Relaxed surfaces of MnCo3B4 (Pm)

Miller indices refer to the conventional cell with roughly a = 4.0 Å, b = 3.0 Å, c = 5.3 Å, beta = 90.4°. A slab's termination, or an adsorbate's site, needn't be the most stable one. Unless it was free, the lattice is the bulk crystal's, which may come from another functional.

A (111) slab (16 B, 12 Co and 4 Mn atoms, net moment 11.7 μB), relaxed in RPBE with the first 19 atoms held:
32
Lattice="5.0094 0 0 1.8164 5.8559 0 0 0 22.6409" pbc="T T F"
B 5.146 2.174 6.016
Co 4.283 0.367 6.498
B 4.467 4.861 6.477
Mn 1.794 1.002 6.583
Co 3.551 2.946 6.868
B 2.765 4.874 7.007
Co 6.022 3.669 7.129
B 5.105 1.85 7.747
B 3.404 1.24 8.117
B 2.624 3.871 8.62
Co 4.342 5.166 8.552
Mn 5.007 0.002 8.851
Co 1.697 1.973 9.078
B 5.944 3.919 9.329
Co 4.207 2.694 9.413
B 3.256 0.811 9.856
B 1.584 0.214 10.284
Co 2.491 4.157 10.749
B 5.782 2.862 10.817
Mn 4.967 4.825 11.053
Co 4.852 0.982 11.256
Co 2.366 1.71 11.565
B 4.115 2.907 11.591
B 3.247 5.671 12.047
B 6.562 5.039 12.389
Co 5.717 3.115 13.023
B 3.947 1.868 13.168
Co 3.068 0 13.377
Mn 3.14 3.847 13.381
B 2.216 1.838 13.635
Co 0.537 0.57 13.695
B 6.288 4.72 14.101

A (111) slab with H added as an adsorbate (16 B, 12 Co, 1 H and 4 Mn atoms, net moment 12.1 μB), relaxed in RPBE with the first 19 atoms held:
33
Lattice="5.0094 0 0 1.8164 5.8559 0 0 0 22.6409" pbc="T T F"
B 6.296 4.706 6.036
Co 0.543 0.563 6.437
B 2.22 1.832 6.488
Co 4.888 5.84 6.747
Mn 3.14 3.833 6.767
B 3.949 1.861 6.979
Co 5.707 3.11 7.131
B 6.564 5.029 7.746
B 3.25 5.655 8.088
Co 2.356 1.685 8.531
B 4.093 2.91 8.615
Co 4.856 0.964 8.866
Mn 4.973 4.849 9.093
B 5.782 2.862 9.323
Co 2.491 4.157 9.391
B 1.584 0.214 9.856
B 3.256 0.811 10.284
Co 4.207 2.694 10.728
B 5.944 3.919 10.812
Co 1.686 1.973 11.119
Mn 6.809 5.846 11.3
B 2.595 3.872 11.572
Co 4.292 5.175 11.564
B 3.402 1.231 12.025
B 5.077 1.852 12.537
Co 5.972 3.691 12.94
B 2.717 4.862 13.151
Co 3.479 2.94 13.266
Co 4.222 0.307 13.628
Mn 1.784 0.965 13.557
B 4.417 4.818 13.664
B 5.078 2.179 14.264
H 5.426 2.224 15.419

A (111) slab with H added as an adsorbate (16 B, 12 Co, 1 H and 4 Mn atoms, net moment 12.6 μB), relaxed in RPBE with the first 19 atoms held:
33
Lattice="5.0094 0 0 1.8164 5.8559 0 0 0 22.6409" pbc="T T F"
B 5.146 2.174 6.016
Co 4.283 0.367 6.498
B 4.467 4.861 6.477
Mn 1.794 1.002 6.583
Co 3.551 2.946 6.868
B 2.765 4.874 7.007
Co 6.022 3.669 7.129
B 5.105 1.85 7.747
B 3.404 1.24 8.117
B 2.624 3.871 8.62
Co 4.342 5.166 8.552
Mn 5.007 0.002 8.851
Co 1.697 1.973 9.078
B 5.944 3.919 9.329
Co 4.207 2.694 9.413
B 3.256 0.811 9.856
B 1.584 0.214 10.284
Co 2.491 4.157 10.749
B 5.782 2.862 10.817
Mn 4.977 4.834 11.071
Co 4.857 0.967 11.268
Co 2.378 1.71 11.54
B 4.114 2.9 11.566
B 3.234 5.668 12.05
B 1.563 5.001 12.53
Co 5.737 3.101 12.943
B 3.973 1.875 13.148
Co 3.07 0.027 13.346
Mn 3.205 3.848 13.364
B 2.243 1.867 13.609
Co 0.572 0.619 13.684
B 6.286 4.708 14.244
H 6.347 4.551 15.438
